Relaxed point defects in CuBS2 (Pca21)

Each is one defect in a periodic cell, named by the atoms that it adds and removes. Nearby atoms may have rearranged, and its site needn't be the most stable one. Unless it was free, the lattice is the bulk crystal's, which may come from another functional.

B in place of one Cu atom (B33Cu31S64, charge +1, atomic moments summing to 0.5 μB), relaxed in r2SCAN:
128
Lattice="0 7.0177 -11.1938 0 7.0177 11.1938 11.4721 7.0177 0" pbc="T T T"
S 2.111 8.037 -9.257
S 10.709 12.992 -9.256
S 5.251 9.803 -8.985
S 8.104 11.23 -8.959
Cu 1.339 6.103 -8.371
Cu 4.209 7.887 -8.365
B 7.093 9.654 -8.41
B 9.953 11.433 -8.405
S 1.45 9.469 -6.46
S 7.132 9.488 -6.464
S 4.305 11.481 -6.48
S 10.05 11.601 -6.462
S 1.707 6.303 -6.15
S 4.561 7.699 -6.147
S 7.476 13.353 -6.147
S 10.324 14.757 -6.149
Cu 0.625 4.389 -5.584
B 3.582 6.116 -5.607
B 0.732 7.89 -5.613
B 6.434 7.894 -5.601
Cu 3.493 9.617 -5.57
Cu 9.149 9.783 -5.564
Cu 6.345 11.433 -5.594
B 9.348 13.177 -5.608
B 4.181 13.002 -5.497
S 3.712 12.938 -3.692
S 3.634 5.942 -3.64
S 0.773 8.061 -3.641
S 6.498 8.074 -3.63
S 9.378 12.984 -3.635
S 6.523 15.102 -3.646
S 0.488 4.182 -3.355
S 0.511 11.213 -3.401
S 9.11 16.855 -3.357
S 3.372 9.808 -3.342
S 9.1 9.842 -3.332
S 6.243 11.21 -3.343
Cu 1.527 13.148 -2.856
Cu 1.534 6.102 -2.778
B 1.516 9.637 -2.815
B 7.251 9.645 -2.786
B 4.398 11.365 -2.781
B 10.118 11.41 -2.789
Cu 7.272 13.145 -2.768
Cu 4.403 14.91 -2.776
Cu 10.139 14.933 -2.764
B 7.257 16.672 -2.801
B 10.123 18.431 -2.825
Cu 4.396 7.881 -2.738
S 1.426 2.416 -0.893
S 4.295 4.549 -0.867
S 1.426 9.444 -0.862
S 4.306 11.561 -0.857
S 7.174 16.485 -0.865
S 10.042 18.606 -0.883
S 7.17 9.475 -0.848
S 10.059 11.6 -0.835
S 1.194 6.258 -0.553
S 9.78 7.733 -0.559
S 1.18 13.305 -0.592
S 4.044 14.718 -0.564
S 6.907 6.304 -0.541
S 4.022 7.716 -0.509
S 6.918 13.315 -0.549
S 9.793 14.756 -0.542
B 2.135 7.83 -0.05
Cu 2.251 4.294 0.031
B 5.022 6.122 -0.006
B 7.897 7.89 -0.013
Cu 5.113 9.654 0.019
Cu 10.858 9.675 0.015
Cu 2.24 11.362 -0.016
Cu 8.002 11.379 0.012
B 5.032 13.144 -0.012
B 10.809 13.196 -0.047
B 2.159 14.881 -0.034
B 7.891 14.903 -0.015
Cu 5.106 16.665 -0.025
Cu 10.85 16.71 0.002
Cu 7.988 18.391 -0.003
B 10.767 20.183 -0.037
S 4.964 5.945 1.96
S 1.967 8.006 2.017
S 7.855 8.078 1.959
S 4.983 12.952 1.955
S 10.782 13.059 2.008
S 7.84 15.091 1.952
S 2.383 11.2 2.215
S 8.167 11.248 2.242
S 10.965 16.892 2.235
S 2.385 4.18 2.265
S 5.247 9.809 2.26
S 11.014 9.845 2.253
B 4.24 4.342 2.737
B 1.41 2.609 2.786
Cu 7.075 6.131 2.832
Cu 4.149 7.892 2.831
Cu 9.957 7.922 2.826
B 1.319 9.705 2.819
B 7.128 9.655 2.794
B 4.231 11.383 2.797
Cu 7.081 13.143 2.836
B 0.911 6.699 2.852
B 10.021 11.389 2.866
Cu 9.94 14.975 2.856
S 1.396 6.398 4.619
S 1.394 9.505 4.726
S 7.208 9.499 4.731
S 4.295 11.542 4.736
S 10.019 11.597 4.766
S 4.646 7.659 5.043
S 7.398 13.324 5.056
S 10.139 14.839 5.071
B 0.554 7.918 5.446
Cu 0.649 4.409 5.543
B 6.52 7.927 5.583
Cu 3.475 9.602 5.571
Cu 9.256 9.668 5.609
Cu 6.347 11.374 5.607
B 9.269 13.19 5.586
S 0.765 8.039 7.454
S 9.36 12.985 7.549
S 3.361 9.808 7.813
S 6.228 11.215 7.841
B 1.504 9.614 8.349
B 4.376 11.381 8.385
Cu 7.261 13.139 8.437
Cu 10.156 14.928 8.412
